Relaxed structures: amorphous Fe72B14W14

A learned potential made each cell by melting and quenching, and DFT then relaxed it at 0 K.

A cell of the glass, with its volume free (14 B, 72 Fe and 14 W atoms), relaxed in r2SCAN:
100
Lattice="10.5025 0 0 0 10.5025 0 0 0 10.5025" pbc="T T T"
W 5.847 0.453 0.003
B 9.428 0.353 0.059
W 8.078 2.182 0.075
Fe 3.096 6.791 0.204
Fe 0.841 10.151 0.227
Fe 2.098 1.717 0.778
Fe 0.072 3.39 0.767
Fe 0.16 7.383 0.778
Fe 5.41 2.838 0.941
Fe 8.958 5.17 1.057
Fe 5.067 8.497 1.103
Fe 2.318 4.283 1.211
Fe 7.825 10.098 1.188
B 0.432 5.438 1.444
W 7.716 7.471 1.497
Fe 2.251 8.618 1.505
Fe 4.065 0.565 1.705
Fe 10.11 1.348 1.784
B 6.801 1.463 1.845
Fe 4.457 5.371 1.872
B 3.771 7.319 2.233
Fe 8.239 3.112 2.336
W 9.993 9.354 2.263
Fe 1.843 6.422 2.49
Fe 6.775 5.066 2.59
Fe 1.857 0.074 2.673
Fe 3.776 2.824 2.652
Fe 6.065 10.167 2.875
Fe 0.175 4.279 3.017
W 9.752 6.81 3.106
Fe 1.433 2.287 3.177
Fe 8.117 0.815 3.422
Fe 5.638 7.315 3.362
Fe 3.875 9.089 3.363
Fe 6.077 2.673 3.53
B 9.708 2.406 3.651
Fe 2.413 4.52 3.734
B 7.636 6.644 3.801
Fe 7.91 8.825 3.844
Fe 1.464 8.476 4.039
Fe 4.275 0.89 4.152
Fe 8.756 4.635 4.193
Fe 4.734 4.733 4.206
Fe 10.378 0.458 4.319
Fe 3.302 6.791 4.289
B 9.916 8.696 4.471
B 6.319 1.127 4.944
Fe 0.756 5.938 5.065
B 6.769 7.375 5.145
Fe 2.119 0.439 5.158
Fe 8.168 2.487 5.217
Fe 0.487 3.164 5.237
Fe 3.122 2.821 5.268
Fe 6.782 5.267 5.348
W 6.06 9.464 5.523
W 8.908 7.108 5.744
Fe 3.578 9.088 5.709
Fe 5.876 3.039 6.044
Fe 4.915 6.913 6.037
Fe 2.718 5.074 6.102
W 8.852 10.058 6.063
B 4.827 4.802 6.267
Fe 0.641 8.725 6.289
B 0.49 0.366 6.429
Fe 9.046 4.57 6.623
W 4.342 1.074 6.682
Fe 6.964 1.035 6.945
Fe 2.513 7.308 6.854
Fe 9.713 1.921 7.08
Fe 1.804 1.75 7.362
Fe 0.924 4.016 7.435
Fe 6.857 7.471 7.356
B 7.212 9.483 7.528
Fe 3.803 3.485 7.603
B 4.142 5.675 7.631
Fe 0.159 6.333 7.562
Fe 2.492 9.956 7.664
Fe 9.098 8.386 7.933
Fe 7.84 2.942 8.026
W 6.305 5.028 7.962
Fe 5.302 9.935 8.201
Fe 0.109 10.277 8.362
Fe 2.417 5.612 8.638
Fe 4.305 7.542 8.673
Fe 5.792 2.389 8.788
Fe 8.165 0.276 8.867
Fe 9.449 4.144 9.063
W 1.279 8.001 9.123
Fe 3.742 1.51 9.233
B 1.814 0.818 9.299
Fe 1.969 3.247 9.449
W 8.477 6.471 9.373
Fe 10.445 1.884 9.455
Fe 6.877 8.71 9.563
W 4.368 4.573 9.799
Fe 0.578 5.483 9.943
W 3.3 9.628 10.036
Fe 9.28 8.845 10.19
Fe 5.928 6.652 10.267
Fe 6.945 4.483 10.488

A cell of the glass, with its volume free (14 B, 72 Fe and 14 W atoms), relaxed in r2SCAN:
100
Lattice="10.5024 0 0 0 10.5024 0 0 0 10.5024" pbc="T T T"
Fe 1.026 0.395 0.234
Fe 10.17 2.425 0.203
Fe 7.511 5.842 0.23
Fe 2.187 8.515 0.226
Fe 8.842 0.166 0.42
Fe 2.553 2.591 0.534
Fe 3.961 6.948 0.533
Fe 10.476 6.758 0.592
W 6.105 0.14 0.662
B 4.188 9.289 0.927
Fe 6.007 7.952 1.001
Fe 8.385 8.194 1.04
B 5.619 5.953 1.166
Fe 1.029 4.353 1.449
Fe 8.994 4.456 1.441
Fe 3.717 4.756 1.714
Fe 0.22 9.078 1.686
W 4.937 2.227 1.833
B 1.111 2.103 1.949
W 7.746 1.902 2.034
Fe 1.972 6.769 2.027
W 2.917 0.305 2.159
Fe 6.362 4.322 2.175
B 9.842 2.785 2.267
Fe 10.264 0.772 2.422
Fe 8.324 9.997 2.74
Fe 7.691 6.308 2.798
Fe 3.946 8.459 2.768
Fe 2.673 2.861 3
Fe 6.577 8.495 3.177
Fe 10.303 5.664 3.294
Fe 5.145 6.35 3.301
Fe 9.493 7.905 3.269
Fe 8.413 4.018 3.644
Fe 2.24 5.081 3.637
Fe 1.538 8.494 3.693
Fe 0.431 3.297 3.836
Fe 6.404 2.661 4.021
Fe 1.386 1.007 4.216
Fe 4.447 4.205 4.221
Fe 8.966 1.766 4.309
W 6.617 0.303 4.562
W 4.126 1.696 4.573
Fe 3.254 6.982 4.671
Fe 3.381 9.871 4.651
Fe 9.882 10.097 4.731
B 6.682 6.929 4.761
Fe 6.872 4.905 5.127
Fe 7.935 8.708 5.117
Fe 8.727 6.436 5.191
B 1.432 9.722 5.332
W 5.191 8.437 5.429
Fe 1.949 3.312 5.632
B 3.148 5.061 5.575
Fe 0.035 8.036 5.633
W 0.974 5.87 5.654
B 5.623 3.353 5.835
W 9.53 4.196 5.872
Fe 7.589 2.656 6.226
W 10.498 1.852 6.367
Fe 2.536 0.819 6.48
W 5.017 5.938 6.451
Fe 2.416 8.329 6.497
Fe 8.415 0.431 6.623
Fe 5.479 1.349 6.868
Fe 3.908 3.329 6.867
Fe 7.225 7.18 6.998
B 9.628 6.388 7.086
Fe 0.482 10.003 7.074
Fe 6.535 9.7 7.162
Fe 9.039 8.676 7.346
Fe 2.585 5.424 7.458
Fe 4.118 9.834 7.476
B 5.38 7.96 7.659
Fe 8.049 5.049 7.813
Fe 0.687 4.179 7.879
Fe 6.108 3.774 7.979
B 3.537 1.498 8.139
Fe 9.058 2.832 8.306
W 0.862 7.178 8.282
B 4.335 5.141 8.528
Fe 1.413 1.834 8.6
Fe 3.484 7.279 8.558
Fe 7.342 1.216 8.695
Fe 2.059 9.765 8.705
Fe 9.771 0.557 8.802
B 5.612 0.147 8.893
Fe 3.105 3.486 8.995
Fe 5.896 6.481 9.096
Fe 8.862 6.916 9.109
W 7.398 8.962 9.348
Fe 5.081 2.139 9.417
Fe 4.803 8.871 9.533
Fe 10.209 8.911 9.743
B 1.154 3.644 9.845
Fe 9.858 4.795 9.765
Fe 3.6 0.455 10.131
Fe 2.137 5.567 10.064
W 7.385 3.202 10.326
Fe 5.101 4.419 10.325

A cell of the glass, with its volume free (14 B, 72 Fe and 14 W atoms), relaxed in r2SCAN:
100
Lattice="10.5121 0 0 0 10.5121 0 0 0 10.5121" pbc="T T T"
Fe 1.93 1.768 0.005
Fe 10.1 7.731 0.292
Fe 7.982 10.131 0.303
Fe 4.465 1.872 0.464
B 4.924 9.754 0.51
Fe 9.209 3.731 0.574
Fe 2.807 4.166 0.62
Fe 9.831 1.258 0.711
W 7.924 5.909 0.661
W 7.121 2.251 0.835
Fe 6.282 8.173 0.815
Fe 0.413 5.518 0.993
Fe 5.225 5.93 1.228
B 8.308 8.039 1.248
Fe 3.206 10.264 1.364
Fe 2.984 6.474 1.529
B 4.78 3.604 1.579
Fe 0.684 3.107 1.788
Fe 9.7 9.513 1.94
Fe 1.418 8.152 2.045
Fe 1.185 0.333 2.109
W 5.843 0.258 2.231
Fe 3.032 1.992 2.382
B 7.462 9.147 2.352
Fe 4.361 8.473 2.507
Fe 6.639 4.381 2.604
Fe 8.973 2.611 2.707
Fe 9.169 4.901 2.829
Fe 7.063 7.018 2.778
Fe 9.744 7.167 2.795
B 10.071 0.925 3.034
Fe 3.736 4.486 3.032
B 7.093 2.071 3.104
Fe 5.198 2.505 3.281
B 1.887 3.406 3.336
W 1.364 5.561 3.335
Fe 8.164 0.308 3.391
B 2.907 7.328 3.65
Fe 5.011 6.381 3.731
Fe 2.357 9.451 3.896
Fe 1.355 1.399 4.222
Fe 8.258 8.417 4.24
Fe 10.415 9.658 4.203
Fe 0.05 3.559 4.42
Fe 6.156 9.479 4.424
W 4.084 0.534 4.48
Fe 7.862 3.289 4.713
Fe 5.277 4.103 4.945
B 6.28 7.497 4.862
Fe 9.491 1.502 5.049
Fe 2.902 3.15 4.992
W 7.533 5.71 4.973
Fe 6.561 1.329 5.095
Fe 3.252 5.76 5.09
Fe 9.985 5.934 5.148
Fe 1.446 7.639 5.344
Fe 4.205 8.209 5.289
Fe 8.278 10.221 5.92
B 2.358 1.388 6.108
Fe 1.411 4.76 6.182
Fe 9.561 8.061 6.157
W 0.547 10.344 6.469
Fe 3.097 9.952 6.555
Fe 0.512 2.411 6.689
W 5.465 6.122 6.684
W 4.489 1.942 6.781
Fe 6.705 3.69 6.785
Fe 9.415 4.174 6.797
W 7.009 8.191 6.855
Fe 5.674 10.264 6.884
Fe 3.785 4.416 7.032
B 2.443 2.942 7.129
Fe 2.756 6.717 7.232
Fe 8.479 1.908 7.301
Fe 8.316 6.167 7.477
Fe 0.397 6.525 7.502
Fe 4.454 8.204 7.948
Fe 2.019 1.218 8.219
Fe 2.013 8.761 8.249
B 5.517 4.487 8.333
Fe 8.094 10.253 8.342
Fe 10.143 8.692 8.431
Fe 1.658 4.425 8.681
Fe 10.271 0.635 8.831
Fe 6.216 1.739 8.79
Fe 3.764 2.992 8.996
W 7.735 3.948 9.002
W 3.978 0.082 9.107
Fe 10.31 2.992 9.104
Fe 6.097 9.253 9.208
Fe 9.796 5.57 9.329
W 3.879 5.763 9.267
Fe 6.16 6.609 9.27
Fe 8.136 7.871 9.42
B 8.495 1.776 9.551
Fe 1.589 6.901 9.806
Fe 5.63 4.069 10.342
Fe 3.749 8.128 10.42
W 1.218 9.722 10.364
B 5.976 0.487 10.471

A cell of the glass, with its volume free (14 B, 72 Fe and 14 W atoms), relaxed in r2SCAN:
100
Lattice="10.5125 0 0 0 10.5125 0 0 0 10.5125" pbc="T T T"
Fe 4.567 5.688 0.14
Fe 9.87 1.476 0.241
Fe 7.3 1.904 0.218
Fe 1.95 1.586 0.448
B 7.807 10.457 0.444
Fe 9.441 9.327 0.591
Fe 5.656 10.04 0.554
Fe 3.109 9.775 0.819
W 8.746 6.909 0.887
W 2.268 5.184 1.082
B 4.625 3.836 1.205
Fe 0.991 7.854 1.185
Fe 4.499 1.563 1.292
Fe 6.078 7.258 1.448
Fe 3.683 7.545 1.427
W 0.025 3.818 1.543
Fe 6.67 4.824 1.541
Fe 0.843 10.213 1.857
Fe 7.443 9.138 2.116
Fe 8.228 3.004 2.315
Fe 2.862 3.074 2.284
Fe 9.095 0.634 2.354
Fe 6.703 0.954 2.442
Fe 0.677 1.822 2.69
Fe 10.478 6.289 2.68
Fe 4.228 5.247 2.77
Fe 4.953 9.595 2.789
Fe 9.577 8.694 2.896
Fe 5.656 3.112 3.009
Fe 3.008 0.863 3.08
Fe 2.576 9.021 3.072
Fe 8.192 6.522 3.234
Fe 2.312 6.667 3.207
B 9.44 4.572 3.328
B 6.148 6.101 3.369
B 6.464 7.919 3.492
B 0.809 8.056 3.569
W 1.29 4.371 3.897
Fe 7.499 4.401 4.24
B 7.37 2.208 4.334
W 4.409 7.422 4.265
B 7.961 8.563 4.283
Fe 5.434 1.095 4.407
Fe 9.652 2.585 4.379
Fe 0.503 10.337 4.385
Fe 8.292 0.159 4.504
Fe 3.589 3.366 4.635
B 0.868 6.545 4.67
Fe 1.696 1.852 4.948
Fe 5.232 4.999 4.925
Fe 6.179 9.412 5.02
Fe 3.636 10.016 5.013
Fe 9.753 7.894 5.2
W 9.691 5.331 5.426
W 7.017 6.877 5.453
W 1.854 8.347 5.542
Fe 6.013 3.04 5.788
W 2.754 5.75 5.759
Fe 3.902 1.658 6.227
Fe 8.464 3.352 6.339
B 4.938 6.415 6.346
Fe 9.843 1.061 6.441
Fe 7.229 1.116 6.516
W 0.835 3.486 6.63
Fe 2.039 0.233 6.745
Fe 3.967 8.165 6.746
W 8.15 9.139 6.857
Fe 5.056 10.202 6.998
Fe 4.061 4.107 7.121
Fe 0.115 9.387 7.167
Fe 6.315 5.082 7.27
Fe 0.805 6.668 7.265
Fe 8.339 6.527 7.528
B 7.03 3.176 7.747
Fe 6.128 7.84 7.71
Fe 5.277 2.269 8.016
Fe 2.562 2.452 8.071
Fe 9.975 4.819 8.152
Fe 2.39 8.9 8.278
Fe 4.262 6.248 8.367
Fe 0.673 1.137 8.542
Fe 8.942 2.47 8.524
B 7.909 4.556 8.505
Fe 2.168 4.992 8.586
W 6.555 0.162 8.847
Fe 9.08 10.484 8.923
W 10.032 7.889 9.104
W 3.662 0.472 9.166
B 8.802 5.903 9.439
Fe 0.725 3.343 9.601
Fe 6.696 6.182 9.623
Fe 6.078 3.825 9.725
Fe 4.706 8.302 9.654
Fe 2.331 7.15 9.804
Fe 7.44 8.533 9.773
B 5.331 1.723 9.971
Fe 3.632 3.286 9.993
Fe 0.992 9.811 9.956
Fe 0.285 5.741 10.269
Fe 8.535 4.102 10.492
